Relaxed structures: amorphous B35Co30Fe30W5

A learned potential made each cell by melting and quenching, and DFT then relaxed it at 0 K.

A cell of the glass, with its volume free (B34Co30Fe30W5), relaxed in r2SCAN:
99
Lattice="9.7625 0 0 0 9.7625 0 0 0 9.7625" pbc="T T T"
B 1.363 3.337 0.061
Fe 5.037 5.677 0.077
B 6.424 0.105 0.233
B 2.847 0.557 0.214
W 2.644 7.219 0.314
Fe 6.422 7.616 0.386
B 7.27 5.514 0.522
Co 8.204 9.225 1.09
Co 1.108 9.502 1.199
Co 4.442 1.313 1.44
Fe 2.047 2.003 1.55
Co 3.928 3.533 1.475
Co 8.334 3.878 1.517
B 3.514 5.522 1.543
B 4.546 7.617 1.532
Co 6.792 1.724 1.562
Fe 9.22 1.591 1.666
Co 1.739 4.558 1.654
Fe 8.445 6.646 1.863
Fe 6.119 4.409 2.012
Co 5.805 9.202 2.12
Fe 1.08 7.151 2.342
Fe 3.206 9.306 2.329
B 9.739 5.141 2.425
B 7.498 8.245 2.654
Co 6.013 6.746 2.758
B 7.658 0.392 3.017
B 5.235 2.803 2.976
Co 3.337 6.889 2.969
B 2.134 3.315 3.189
Co 0.142 3.264 3.314
Co 9.531 8.949 3.265
Co 3.7 4.528 3.469
Fe 1.391 1.19 3.726
Fe 7.518 2.55 3.731
Co 7.793 4.995 3.693
B 9.442 6.284 3.762
B 9.107 1.163 3.851
Co 3.554 1.986 3.862
Co 1.536 5.361 3.93
Fe 5.694 1.025 3.992
B 6.575 8.867 4.094
B 4.607 6.021 4.377
Co 7.961 7.425 4.401
Fe 4.713 8.244 4.387
Fe 2.197 8.823 4.526
B 6.256 6.344 4.716
B 3.913 0.302 5.036
W 5.522 3.897 4.999
B 0.257 0.026 5.179
Fe 7.892 0.118 5.165
Fe 2.019 3.272 5.281
Co 0.474 7.288 5.343
Fe 9.61 4.706 5.429
Co 3.013 6.703 5.366
B 7.754 3.689 5.509
Fe 9.457 2.234 5.623
B 5.676 9.735 5.778
B 1.523 5.648 5.948
Co 7.502 5.657 5.996
Fe 2.102 1.038 6.314
B 8.629 8.274 6.272
Co 5.08 6.093 6.449
Co 6.576 7.926 6.371
Fe 4.417 1.76 6.513
B 1.464 8.764 6.521
W 7.024 1.883 6.692
Fe 3.124 4.668 6.84
W 3.832 8.589 6.877
B 6.74 4.131 6.986
Co 9.518 0.295 7.155
B 0.751 5.122 7.414
Fe 8.67 4.029 7.499
Co 9.037 6.522 7.498
Co 1.227 3.224 7.621
Fe 1.79 6.862 7.613
B 9.191 2.135 7.742
Co 5.008 3.82 7.718
B 0.229 8.211 7.665
Fe 5.924 9.595 7.905
B 3.782 6.451 8.08
Fe 6.8 5.891 8.228
B 5.307 7.435 8.222
B 3.673 0.606 8.27
Fe 7.927 8.52 8.392
Co 1.929 9.201 8.528
Fe 5.455 1.721 9.039
Co 7.985 1.207 9.083
Co 3.17 2.428 9.051
Fe 0.9 1.451 9.163
Fe 2.828 4.789 9.222
B 9.551 9.565 9.237
Fe 7.024 3.631 9.272
B 9.234 2.992 9.414
B 8.193 6.757 9.483
B 4.907 3.579 9.638
W 0.017 5.136 9.595
Fe 0.219 7.668 9.699
Co 4.41 9.015 9.705

A cell of the glass, with its volume free (B36Co30Fe30W5), relaxed in r2SCAN:
101
Lattice="9.7937 0 0 0 9.7937 0 0 0 9.7937" pbc="T T T"
Fe 4.105 7.926 0.165
B 9.278 8.3 0.242
Co 1.729 4.875 0.312
Fe 0.756 0.338 0.359
Co 1.999 2.403 0.524
Fe 9.505 2.875 0.562
B 7.536 8.516 0.738
Co 7.865 4.629 0.812
Co 1.55 7.983 0.754
B 5.799 4.559 0.877
W 6.729 2.412 0.983
B 2.908 6.443 1.001
Fe 3.061 0.341 1.063
Fe 3.999 3.523 1.09
B 9.706 4.912 1.335
B 8.803 1.177 1.688
Co 8.32 6.862 1.742
B 4.854 9.497 1.779
Fe 5.925 7.835 1.924
B 6.67 5.728 1.988
Co 6.994 0.29 2.093
Co 9.298 9.06 2.092
B 2.723 5.116 2.157
Co 4.602 5.777 2.185
Fe 0.98 6.366 2.272
Co 4.858 1.643 2.417
B 2.838 2.158 2.436
Fe 3.318 7.939 2.546
B 1.507 9.07 2.492
Co 1.28 3.763 2.574
Fe 0.844 1.344 2.735
Co 8.579 2.759 2.882
B 7.577 8.359 3.119
Fe 6.248 3.946 3.175
Fe 8.65 5.05 3.325
Fe 3.106 0.266 3.501
B 6.563 1.802 3.629
Fe 3.769 3.834 3.613
B 4.686 7.165 3.818
Fe 6.702 6.552 3.873
B 1.547 7.587 3.884
Co 9.182 7.536 4.034
W 5.572 9.327 4.027
Fe 2.61 5.855 4.13
B 0.587 5.966 4.265
W 8.29 0.383 4.383
Fe 2.119 2.247 4.557
Co 0.975 9.349 4.553
Fe 4.54 1.934 4.842
Fe 0.597 4.002 5.023
B 6.956 4.922 4.967
B 7.391 8.125 5.015
Co 7.911 3.009 5.114
Co 4.739 5.731 5.243
Co 3.355 8.119 5.309
B 6.554 1.38 5.409
B 5.51 7.574 5.373
B 2.535 0.332 5.485
Fe 8.828 5.746 5.734
Co 0.274 1.549 5.824
B 4.275 0.145 5.923
Co 5.637 3.689 5.858
Co 1.082 7.163 5.899
Co 3.004 4.072 6.023
B 2.817 6.186 6.203
Co 9.004 8.654 6.314
Fe 6.37 9.122 6.535
B 7.375 4.439 6.579
Fe 6.76 6.573 6.695
Fe 2.891 1.614 6.948
B 1.376 3.084 6.885
Fe 7.95 1.184 7.082
Co 5.475 1.421 7.117
Fe 1.456 9.333 7.138
Fe 9.044 3.403 7.234
B 4.371 3.004 7.252
B 4.528 4.776 7.293
Co 1.004 5.136 7.435
Fe 4.47 6.956 7.411
B 9.608 6.959 7.516
B 2.959 5.407 7.771
Fe 4.009 9.321 7.908
B 9.318 9.631 8.045
Co 0.548 1.627 8.24
Fe 8.268 5.428 8.196
B 5.884 8.137 8.211
Fe 2.12 7.187 8.268
Co 2.838 3.56 8.423
W 6.235 3.838 8.453
Co 8.019 8.051 8.465
B 0.861 3.579 8.722
B 2.475 0.968 8.843
B 6.584 1.555 8.754
B 8.104 2.471 8.86
B 2.419 9.034 9.165
Co 4.389 1.78 9.277
Co 4.148 5.462 9.395
Fe 8.258 0.522 9.636
Co 9.729 6.418 9.598
W 6.371 6.541 9.65
Co 5.903 9.552 9.627

A cell of the glass, with its volume free (B34Co30Fe30W5), relaxed in r2SCAN:
99
Lattice="9.7746 0 0 0 9.7746 0 0 0 9.7746" pbc="T T T"
B 1.926 2.434 0.057
B 0.301 4.867 0.08
B 3.774 8.503 0.17
Fe 2.955 0.577 0.293
Co 5.485 7.634 0.335
Co 9.756 2.918 0.504
Co 3.269 6.408 0.641
B 1.086 9.462 0.585
B 7.76 3.181 0.744
B 0.434 7.94 0.878
B 6.768 4.618 1.023
B 6.878 9.107 1.034
Co 8.953 9.578 0.991
Fe 1.983 4.112 1.372
B 6.152 6.174 1.4
Fe 8.16 7.192 1.424
Fe 4.325 2.082 1.604
Co 0.856 6.194 1.577
Fe 4.595 4.623 1.703
B 6.465 0.984 1.782
Fe 1.278 1.251 1.932
Fe 8.801 4.516 2.009
W 2.454 8.368 2.025
Co 4.955 9.31 2.103
Co 8.559 1.892 2.28
Fe 6.487 2.992 2.347
B 6.394 7.679 2.36
B 0.567 3.142 2.496
B 2.749 5.822 2.507
Co 4.554 6.913 2.71
B 3.254 0.631 2.867
Co 0.152 8.205 2.975
Fe 7.505 9.398 2.974
B 9.283 6.231 3.074
Fe 6.711 5.343 3.179
B 9.444 0.408 3.32
Fe 2.771 2.641 3.522
B 4.785 3.336 3.494
Fe 1.243 4.776 3.708
Fe 5.176 1.353 3.81
B 8.036 3.325 3.75
B 5.876 8.512 3.878
Co 1.592 0.191 4.131
Co 3.826 4.923 4.141
Co 7.801 7.242 4.09
Fe 2.383 7.012 4.23
Fe 3.834 8.842 4.214
Fe 0.275 2.332 4.31
Fe 7.66 1.39 4.536
Co 8.796 4.934 4.587
B 0.151 7.01 4.578
Co 6.375 3.671 4.874
B 7.253 9.016 5.033
W 5.307 6.721 5.136
Co 9.222 9.122 5.141
B 7.231 5.753 5.387
W 3.384 1.108 5.696
Fe 2.265 3.454 5.73
B 5.891 1.821 5.76
B 0.3 3.973 5.775
Fe 5.496 9.441 5.841
Co 1.089 5.817 5.977
Fe 8.345 3.017 6.245
B 9.655 7.459 6.236
B 3.907 8.116 6.222
Fe 1.866 8.515 6.152
Co 0.78 1.319 6.429
Fe 4.502 3.616 6.371
Fe 3.39 6.05 6.639
Co 7.538 7.665 6.564
Co 7.563 0.574 6.861
B 6.465 3.014 7.102
Co 6.429 5.054 7.054
Fe 8.816 5.594 7.097
B 0.919 7.104 7.55
B 1.991 0.184 7.619
Co 5.291 1.509 7.591
B 2.917 4.223 7.597
Co 5.434 7.449 7.565
B 9.004 1.78 7.79
W 9.482 9.04 7.773
Co 2.837 2.007 7.91
Co 3.864 9.324 7.873
B 6.018 9.419 7.852
W 0.802 3.544 7.963
Fe 8.069 3.65 8.557
Co 4.629 5.444 8.64
B 3.73 7.287 8.621
Fe 1.903 5.719 8.67
Co 7.403 8.535 8.93
Co 0.755 1.055 8.986
Co 1.899 8.26 8.97
Fe 6.992 6.031 9.099
B 4.329 1.933 9.242
Fe 9.395 6.784 9.152
Fe 5.859 3.368 9.294
Fe 7.712 1.267 9.394
Co 3.433 3.719 9.47
Co 5.489 0.362 9.71

A cell of the glass, with its volume free (B36Co30Fe30W5), relaxed in r2SCAN:
101
Lattice="9.8133 0 0 0 9.8133 0 0 0 9.8133" pbc="T T T"
Co 3.643 9.25 0.041
B 5.521 0.336 0.068
Co 8.502 2.593 0.094
Fe 6.273 4.249 0.431
Co 7.221 6.721 0.368
W 4.576 6.334 0.534
Co 2.249 7.253 0.641
Fe 9.661 7.707 0.803
Fe 2.114 4.71 0.898
Co 6.454 1.803 1.024
B 5.274 8.602 1.009
Co 7.274 9.096 0.957
B 0.429 3.183 1.089
W 8.831 4.946 1.289
Co 1.76 9.733 1.345
B 8.263 0.965 1.364
Co 2.286 2.262 1.357
B 0.307 1.458 1.455
Fe 4.396 3.687 1.932
B 6.576 5.862 2
Fe 4.43 0.936 2.112
B 3.073 6.244 2.257
B 1.559 8.017 2.335
Co 3.697 8.355 2.433
Fe 0.944 6.149 2.502
Co 8.304 7.089 2.55
W 9.422 9.397 2.73
B 6.075 2.464 2.782
W 8.59 2.617 2.793
Fe 6.076 7.949 2.767
Fe 1.177 3.734 2.972
Co 6.963 0.512 3.18
B 3.044 2.573 3.245
Co 6.679 4.318 3.193
Fe 4.877 5.926 3.232
B 1.963 9.256 3.464
Fe 1.22 1.425 3.602
Co 8.978 5.067 3.706
B 5.137 9.415 3.805
B 7.789 8.437 3.898
Fe 3.026 4.774 3.956
Fe 2.42 7.095 4.237
Co 3.553 0.61 4.295
B 6.863 2.33 4.327
Fe 4.85 2.877 4.419
B 1.035 5.319 4.364
Co 7.296 6.493 4.65
Fe 9.69 7.069 4.772
B 5.274 6.982 4.946
B 6.236 8.47 4.853
Fe 8.634 1.336 5.039
B 2.551 8.974 5.113
Co 0.608 9.325 5.132
Fe 0.209 3.366 5.151
Co 2.576 2.671 5.278
Co 5.935 0.688 5.45
Fe 7.777 4.073 5.385
Co 5.523 4.964 5.399
B 0.859 1.484 5.718
Co 8.001 8.831 5.808
B 3.705 4.27 5.883
B 4.148 1.482 6.019
B 6.833 2.348 6.123
Fe 4.387 8.689 6.071
Fe 1.731 5.028 6.227
Fe 3.872 6.316 6.373
B 8.328 6.779 6.44
Co 2.424 0.543 6.602
Fe 2.014 7.704 6.623
B 9.746 8.133 6.711
B 7.486 0.809 6.811
Co 6.345 7.107 6.757
B 6.443 3.868 6.907
B 9.549 4.372 6.884
B 6.408 9.19 7.107
Fe 9.63 0.391 7.294
Co 1.244 2.716 7.371
Co 8.469 2.653 7.365
Fe 3.668 2.971 7.531
Co 0.176 6.28 7.542
Fe 4.761 0.659 7.845
Co 5.115 4.933 7.911
B 3.256 9.046 7.89
Fe 7.722 5.065 8.06
Co 6.22 2.705 8.449
W 8.2 8.107 8.371
Fe 2.61 5.561 8.463
B 6.147 6.416 8.605
B 3.44 7.481 8.629
B 9.808 1.875 8.678
Fe 1.252 8.491 8.67
Co 7.293 0.636 8.762
Co 5.628 8.312 8.819
Fe 0.31 4.159 8.901
Fe 2.097 1.086 8.966
B 2.442 3.266 9.228
B 8.992 6.206 9.283
B 4.023 4.243 9.537
Fe 4.296 2.137 9.734
B 0.838 6.06 9.708
Co 9.495 0.184 9.762
